Relaxed structures: Pnma NdGaO3(001) on Fd-3m Ge(110)

1 cell of NdGaO3(001) on 2 of Ge(110), with [100] along [001]; the film is strained by +3.8% and +2.8% in the plane and −2.7% along its normal. The learned potential PET-MAD placed the film on the substrate, for up to three pairs of terminations. DFT then relaxed up to 6 Å on each side of the interface, with the rest of the substrate held and the rest of the film rigid, and the same atoms of each slab alone.

The interface (14 Ga, 44 Ge, 4 H, 14 Nd and 42 O atoms), relaxed in r2SCAN+rVV10:
118
Lattice="0 5.658 0 -8.0016 0 0 0 0 56" pbc="T T F"
H -7.991 1.942 7.535
H -3.99 1.942 7.535
H -6 5.136 7.531
H -1.999 5.136 7.531
Ge -7.998 2.852 8.777
Ge -3.997 2.852 8.777
Ge -5.997 4.229 8.777
Ge -1.997 4.229 8.777
Ge -5.998 0.001 10.749
Ge -1.997 0.001 10.749
Ge -7.998 1.418 10.748
Ge -3.997 1.418 10.748
Ge -8 2.829 12.751
Ge -3.999 2.829 12.751
Ge -5.999 4.246 12.751
Ge -1.998 4.246 12.751
Ge -6.001 0 14.752
Ge -2 0 14.752
Ge -4.001 1.415 14.752
Ge 0 1.415 14.752
Ge -4.001 2.829 16.752
Ge 0 2.829 16.752
Ge -6.001 4.244 16.752
Ge -2 4.244 16.752
Ge -6.001 0 18.752
Ge -2 0 18.752
Ge -4.001 1.415 18.752
Ge 0 1.415 18.752
Ge -4.001 2.829 20.753
Ge 0 2.829 20.753
Ge -6.001 4.244 20.753
Ge -2 4.244 20.753
Ge -6.001 0 22.753
Ge -2 0 22.753
Ge -4.001 1.415 22.753
Ge 0 1.415 22.753
Ge -3.999 2.838 24.757
Ge -0.002 2.838 24.757
Ge -6.001 4.251 24.753
Ge -2 4.259 24.771
Ge -2 0.003 26.793
Ge -7.99 1.407 26.753
Ge -4.012 1.406 26.753
Ge -6.001 5.628 26.774
Ge -7.996 2.983 28.643
Ge -4.006 2.982 28.643
Ge -2 4.423 28.923
Ge -6.001 4.475 28.948
O -3.929 1.969 30.313
O -0.072 1.969 30.314
Nd -1.995 0.768 31.345
Nd -6.004 0.901 31.377
O -6.004 3.269 31.597
Ga -3.99 3.389 31.604
Ga -0.012 3.389 31.607
O -1.999 3.239 31.912
O -7.863 5.171 32.282
O -4.138 5.17 32.279
O -7.798 2.164 33.112
O -4.207 2.172 33.106
O -2.003 0.572 33.745
Ga -3.974 0.457 34.033
Nd -6.007 3.565 34.005
Ga -0.028 0.451 34.056
Nd -1.996 2.958 34.242
O -5.994 0.295 34.371
O -3.708 4.447 35.145
O -0.292 4.429 35.116
O -3.691 1.577 35.657
O -0.308 1.556 35.683
O -6.017 3.155 36.329
Nd -2.023 0.175 36.633
Ga -7.993 3.241 36.711
Ga -3.993 3.243 36.711
Nd -5.964 0.651 36.792
O -1.969 3.325 37.091
O -7.665 4.953 37.776
O -4.26 4.794 37.855
O -4.259 1.966 38.204
O -7.664 2.123 38.282
O -1.969 0.493 38.967
Ga -7.994 0.413 39.349
Ga -3.993 0.414 39.349
Nd -5.963 3.482 39.269
Nd -2.022 3.004 39.427
O -6.017 0.329 39.73
O -0.319 4.36 40.412
O -3.726 4.518 40.49
O -3.725 1.69 40.842
O -0.322 1.532 40.921
O -6.017 3.155 41.603
Nd -2.023 0.175 41.907
Ga -7.993 3.241 41.985
Ga -3.993 3.243 41.985
Nd -5.964 0.651 42.066
O -1.969 3.325 42.365
O -4.26 4.794 43.129
O -7.665 4.953 43.05
O -4.269 1.986 43.529
O -7.685 2.067 43.562
O -1.985 0.512 44.376
Nd -5.971 3.435 44.608
Ga -7.966 0.425 44.669
Ga -3.981 0.404 44.693
Nd -1.977 2.971 44.779
O -5.965 0.301 45.023
O -0.183 4.399 45.629
O -3.743 4.413 45.682
O -0.198 1.593 46.327
O -3.755 1.609 46.357
O -5.982 3.03 47.131
Ga -7.977 3.377 47.239
Ga -3.958 3.372 47.268
Nd -1.967 0.099 47.409
Nd -5.966 0.415 47.427
O -1.956 3.287 47.477
O -4.09 4.946 48.303
O -7.851 4.963 48.269

The strained slab of Pnma NdGaO3(001) alone (14 Ga, 14 Nd and 42 O atoms), relaxed in r2SCAN+rVV10:
70
Lattice="0 5.658 0 -8.0016 0 0 0 0 32" pbc="T T F"
O -3.841 1.597 7.199
O -0.159 1.602 7.197
O -6.002 3.232 7.936
Nd -1.996 0.421 7.981
Nd -6.004 0.87 8.093
Ga -7.998 3.189 8.19
Ga -4.006 3.186 8.188
O -2.003 3.59 8.368
O -7.713 4.981 9.051
O -4.294 4.98 9.058
O -7.721 2.182 9.8
O -4.292 2.187 9.794
O -2.004 0.655 10.279
Nd -6.008 3.662 10.587
Ga -3.987 0.485 10.692
Ga -0.016 0.482 10.717
Nd -1.998 3.04 10.829
O -5.998 0.357 11.071
O -3.658 4.517 11.8
O -0.348 4.501 11.775
O -3.651 1.648 12.279
O -0.353 1.629 12.303
O -6.018 3.225 12.971
Nd -2.023 0.245 13.275
Nd -5.965 0.721 13.433
Ga -7.994 3.311 13.352
Ga -3.993 3.313 13.352
O -1.969 3.395 13.733
O -7.666 5.023 14.418
O -4.26 4.864 14.497
O -4.259 2.035 14.846
O -7.665 2.193 14.924
O -1.97 0.563 15.609
Nd -5.963 3.551 15.91
Ga -7.994 0.483 15.991
Ga -3.993 0.484 15.991
Nd -2.023 3.074 16.068
O -6.017 0.399 16.371
O -0.319 4.43 17.054
O -3.726 4.588 17.132
O -3.725 1.76 17.483
O -0.323 1.602 17.562
O -6.018 3.225 18.245
Nd -2.023 0.245 18.549
Ga -7.994 3.311 18.627
Ga -3.993 3.313 18.627
Nd -5.965 0.721 18.707
O -1.969 3.395 19.007
O -7.666 5.023 19.692
O -4.26 4.864 19.771
O -7.685 2.137 20.203
O -4.27 2.056 20.171
O -1.985 0.582 21.018
Nd -5.972 3.505 21.25
Ga -7.967 0.494 21.31
Ga -3.981 0.474 21.335
Nd -1.977 3.041 21.42
O -5.965 0.371 21.665
O -3.743 4.483 22.323
O -0.184 4.469 22.27
O -3.755 1.679 22.999
O -0.198 1.663 22.969
O -5.982 3.1 23.773
Ga -7.977 3.447 23.881
Ga -3.958 3.442 23.91
Nd -1.968 0.169 24.05
Nd -5.967 0.485 24.069
O -1.956 3.357 24.119
O -7.851 5.033 24.91
O -4.091 5.016 24.945

The interface (14 Ga, 44 Ge, 4 H, 14 Nd and 42 O atoms), relaxed in r2SCAN+rVV10:
118
Lattice="0 5.658 0 -8.0016 0 0 0 0 56" pbc="T T F"
H -7.991 1.942 7.425
H -3.99 1.942 7.425
H -6 5.136 7.421
H -1.999 5.136 7.421
Ge -7.998 2.852 8.667
Ge -3.997 2.852 8.667
Ge -5.997 4.229 8.666
Ge -1.997 4.229 8.666
Ge -5.998 0.001 10.638
Ge -1.997 0.001 10.638
Ge -7.998 1.418 10.638
Ge -3.997 1.418 10.638
Ge -8 2.829 12.64
Ge -3.999 2.829 12.64
Ge -5.999 4.246 12.64
Ge -1.998 4.246 12.64
Ge -6.001 0 14.641
Ge -2 0 14.641
Ge -4.001 1.415 14.641
Ge 0 1.415 14.641
Ge -4.001 2.829 16.641
Ge 0 2.829 16.641
Ge -6.001 4.244 16.641
Ge -2 4.244 16.641
Ge -6.001 0 18.642
Ge -2 0 18.642
Ge -4.001 1.415 18.642
Ge 0 1.415 18.642
Ge -4.001 2.829 20.642
Ge 0 2.829 20.642
Ge -6.001 4.244 20.642
Ge -2 4.244 20.642
Ge -6.001 0 22.642
Ge -2 0 22.642
Ge -4.001 1.415 22.642
Ge 0 1.415 22.642
Ge -3.995 2.827 24.644
Ge -5.988 4.238 24.628
Ge -2.003 4.247 24.641
Ge -7.996 2.833 24.657
Ge -1.999 0.05 26.617
Ge -7.954 1.379 26.634
Ge -5.981 5.596 26.647
Ge -4.03 1.425 26.661
Ge -1.83 4.138 28.474
Ge -4.117 2.974 28.596
Ge -7.917 2.682 28.713
Ge -6.102 4.457 28.809
O -1.237 5.081 30.006
O -4.353 1.954 30.198
Nd -6.788 0.849 31.207
Ga -0.718 3.566 31.24
Nd -2.775 0.508 31.353
O -6.65 3.184 31.447
Ga -4.713 3.404 31.451
O -2.782 3.724 31.731
O -4.992 5.233 32.222
O -0.285 5.031 32.445
O -0.735 2.055 32.557
O -4.816 2.276 32.991
O -2.718 0.589 33.67
Nd -6.718 3.695 33.819
Ga -0.719 0.53 33.931
Ga -4.717 0.581 33.946
Nd -2.694 3.088 34.037
O -6.693 0.504 34.286
O -4.438 4.543 34.992
O -0.993 4.528 35.007
O -1.002 1.726 35.44
O -4.37 1.702 35.528
O -6.712 3.292 36.183
Nd -2.718 0.312 36.487
Nd -6.659 0.789 36.645
Ga -4.688 3.38 36.564
Ga -0.687 3.378 36.564
O -2.664 3.462 36.945
O -0.359 5.09 37.63
O -4.955 4.931 37.708
O -4.954 2.103 38.058
O -0.358 2.26 38.136
O -2.664 0.63 38.821
Nd -6.657 3.619 39.122
Ga -4.687 0.551 39.203
Ga -0.687 0.55 39.203
Nd -2.717 3.141 39.28
O -6.712 0.466 39.583
O -1.014 4.497 40.265
O -4.421 4.655 40.344
O -4.42 1.827 40.695
O -1.017 1.669 40.774
O -6.712 3.292 41.457
Nd -2.718 0.312 41.761
Ga -4.688 3.38 41.838
Ga -0.687 3.378 41.838
Nd -6.659 0.789 41.919
O -2.664 3.462 42.219
O -0.359 5.09 42.904
O -4.955 4.931 42.982
O -0.33 2.198 43.351
O -5.015 2.178 43.475
O -2.791 0.716 44.152
Ga -4.671 0.459 44.461
Ga -0.687 0.592 44.478
Nd -2.637 3.242 44.587
Nd -6.762 3.554 44.651
O -6.547 0.46 44.996
O -1.01 4.783 45.585
O -4.352 4.563 45.742
O -1.036 1.932 45.807
O -4.328 1.794 46.784
O -6.915 3.593 47.096
Nd -2.347 0.287 47.319
Nd -6.291 0.311 47.438
Ga -0.55 2.814 47.403
Ga -4.154 3.492 47.415
O -2.227 3.554 47.728
O -0.354 1.175 48.295
O -4.498 4.933 48.445

The strained slab of Pnma NdGaO3(001) alone (14 Ga, 14 Nd and 42 O atoms), relaxed in r2SCAN+rVV10:
70
Lattice="0 5.658 0 -8.0016 0 0 0 0 32" pbc="T T F"
O -4.859 1.93 6.838
O -1.048 0.038 7.049
O -7.151 3.269 7.481
Ga -5.236 3.371 7.849
Nd -7.016 0.931 7.936
Nd -3.083 0.907 7.86
Ga -0.803 4.039 7.9
O -2.427 3.233 8.262
O -5.06 5.078 8.501
O -0.154 4.929 9.425
O -5.051 2.273 9.532
O -0.253 2.05 9.667
O -2.799 0.726 10.191
Ga -0.622 0.562 10.746
Ga -4.681 0.665 10.744
Nd -2.593 3.173 10.659
Nd -6.688 3.599 10.655
O -6.539 0.399 11.177
O -4.291 4.597 11.72
O -1.069 4.628 11.845
O -4.318 1.824 12.24
O -1.006 1.76 12.262
O -6.687 3.347 12.98
Nd -2.693 0.367 13.284
Nd -6.635 0.844 13.442
Ga -4.663 3.435 13.361
Ga -0.662 3.433 13.361
O -2.639 3.517 13.742
O -0.334 5.145 14.427
O -4.93 4.986 14.505
O -4.929 2.158 14.855
O -0.333 2.315 14.933
O -2.64 0.685 15.618
Nd -6.633 3.674 15.919
Ga -4.663 0.607 15.999
Ga -0.662 0.605 16
Nd -2.692 3.196 16.077
O -6.687 0.521 16.38
O -0.989 4.552 17.062
O -4.396 4.71 17.141
O -4.395 1.883 17.492
O -0.992 1.724 17.571
O -6.687 3.347 18.254
Nd -2.693 0.367 18.558
Ga -4.663 3.435 18.635
Ga -0.662 3.433 18.635
Nd -6.635 0.844 18.716
O -2.639 3.517 19.016
O -0.334 5.145 19.701
O -4.93 4.986 19.779
O -0.305 2.253 20.148
O -4.99 2.233 20.272
O -2.766 0.771 20.949
Ga -4.646 0.514 21.257
Ga -0.663 0.647 21.275
Nd -2.612 3.297 21.384
Nd -6.737 3.609 21.448
O -6.523 0.515 21.793
O -0.986 4.838 22.382
O -4.327 4.618 22.539
O -1.011 1.987 22.604
O -4.303 1.85 23.581
O -6.891 3.648 23.893
Nd -2.322 0.342 24.116
Nd -6.266 0.366 24.235
Ga -0.526 2.869 24.2
Ga -4.129 3.547 24.212
O -2.203 3.609 24.525
O -0.33 1.23 25.092
O -4.473 4.988 25.242
